Relaxed structures: P4/mbm RbAlF4(100) on I-42d CuGaS2(101)

3 cells of RbAlF4(100) on 3 of CuGaS2(101), with [001] along [11-1]; the film is strained by +3.3% and −4.8% in the plane and +1.1% along its normal. The learned potential PET-MAD placed the film on the substrate, for up to three pairs of terminations. DFT then relaxed up to 6 Å on each side of the interface, with the rest of the substrate held and the rest of the film rigid, and the same atoms of each slab alone.

The strained slab of P4/mbm RbAlF4(100) alone (24 Al, 96 F and 24 Rb atoms), relaxed in r2SCAN+rVV10:
144
Lattice="-2.6528 5.8653 0 -13.2638 -5.8653 0 0 0 34.56" pbc="T T F"
F -11.521 -0.253 6.848
F -6.915 0.939 6.938
F -2.472 2.597 7.042
Rb -10.999 -4.296 7.623
Rb -6.751 -1.825 7.639
F -15.042 -0.809 7.588
F -6.295 3.318 7.726
Rb -2.238 -0.145 7.754
F -9.514 -1.349 8.017
F -10.76 1.678 8.218
Al -10.621 -0.053 8.297
Al -6.165 1.7 8.29
Al -1.692 3.499 8.29
F -13.684 -3.548 8.393
F -4.967 0.442 8.391
F -11.944 -0.68 9.281
F -7.591 1.411 9.291
F -3.149 3.375 9.291
F -14.218 -1.617 9.832
F -5.407 2.376 9.85
F -9.74 0.22 9.902
Rb -9.296 -2.787 10.701
F -13.551 0.683 10.655
Rb -4.816 -1.013 10.817
F -9.215 2.607 10.769
F -4.728 4.629 10.766
Rb -13.662 -4.86 10.873
Al -12.867 -0.943 10.853
F -7.592 -0.536 10.922
Al -8.442 1.02 10.877
F -3.271 1.404 10.89
Al -4.033 2.995 10.859
F -12.125 -2.535 10.985
F -11.527 -0.239 11.856
F -7.106 1.744 11.859
F -2.676 3.66 11.86
F -13.751 -1.188 12.415
F -9.282 0.694 12.442
F -4.885 2.688 12.426
Rb -11.562 -3.795 13.429
Rb -7.141 -1.84 13.429
F -9.95 -1.512 13.43
Al -10.676 0.115 13.429
Rb -2.72 0.115 13.429
F -5.529 0.443 13.43
F -11.404 1.742 13.427
Al -6.255 2.07 13.429
F -1.108 2.398 13.43
F -6.982 3.697 13.427
Al -1.834 4.025 13.429
F -2.561 5.652 13.427
F -12.05 -0.491 14.43
F -7.629 1.464 14.43
F -3.207 3.419 14.43
F -14.259 -1.47 14.995
F -9.838 0.485 14.995
F -5.417 2.44 14.995
Rb -9.351 -2.817 15.996
F -12.162 -2.49 15.995
Al -12.887 -0.862 15.995
Rb -4.93 -0.862 15.996
F -7.74 -0.534 15.995
F -13.615 0.764 15.996
Al -8.465 1.093 15.995
Rb -0.508 1.093 15.996
F -3.319 1.421 15.995
F -9.193 2.719 15.996
Al -4.044 3.048 15.995
F -4.772 4.675 15.996
F -11.513 -0.254 16.995
F -7.092 1.701 16.995
F -2.67 3.656 16.995
F -13.723 -1.233 17.563
F -9.301 0.722 17.563
F -4.88 2.677 17.563
Rb -11.562 -3.795 18.561
Rb -7.141 -1.84 18.561
F -9.95 -1.512 18.562
Al -10.676 0.115 18.561
Rb -2.72 0.115 18.561
F -5.529 0.443 18.562
F -11.404 1.742 18.559
Al -6.255 2.07 18.561
F -1.108 2.398 18.562
F -6.982 3.697 18.559
Al -1.834 4.025 18.561
F -2.561 5.652 18.559
F -12.05 -0.491 19.562
F -7.629 1.464 19.562
F -3.207 3.419 19.562
F -14.259 -1.47 20.127
F -9.838 0.485 20.127
F -5.417 2.44 20.127
Rb -9.351 -2.817 21.128
F -12.162 -2.49 21.128
Al -12.887 -0.862 21.128
Rb -4.93 -0.862 21.128
F -7.74 -0.534 21.128
F -13.615 0.764 21.128
Al -8.465 1.093 21.128
Rb -0.508 1.093 21.128
F -3.319 1.421 21.128
F -9.193 2.719 21.128
Al -4.044 3.048 21.128
F -4.772 4.675 21.128
F -11.507 -0.25 22.124
F -7.086 1.705 22.124
F -2.665 3.66 22.124
F -13.724 -1.227 22.702
F -9.303 0.728 22.702
F -4.882 2.683 22.702
F -14.342 -3.454 23.717
F -9.921 -1.499 23.717
F -15.794 -0.222 23.749
Al -10.682 0.101 23.692
F -5.5 0.456 23.717
F -11.373 1.733 23.749
Al -6.261 2.056 23.692
F -6.952 3.688 23.749
Al -1.839 4.011 23.692
Rb -11.492 -3.793 23.823
Rb -7.071 -1.838 23.823
Rb -2.65 0.117 23.823
F -12.071 -0.524 24.683
F -7.65 1.431 24.683
F -3.228 3.386 24.683
F -14.256 -1.486 25.284
F -9.835 0.469 25.284
F -5.413 2.424 25.284
Al -12.912 -0.933 26.282
Al -8.491 1.022 26.282
Al -4.07 2.978 26.282
F -11.743 -2.214 26.44
F -7.322 -0.259 26.44
F -2.901 1.696 26.44
F -13.096 0.779 26.519
F -8.674 2.734 26.519
F -4.253 4.689 26.519
Rb -13.421 -4.646 26.877
Rb -9 -2.69 26.877
Rb -4.579 -0.735 26.877
F -13.737 -1.368 27.728
F -9.315 0.587 27.728
F -4.894 2.542 27.728
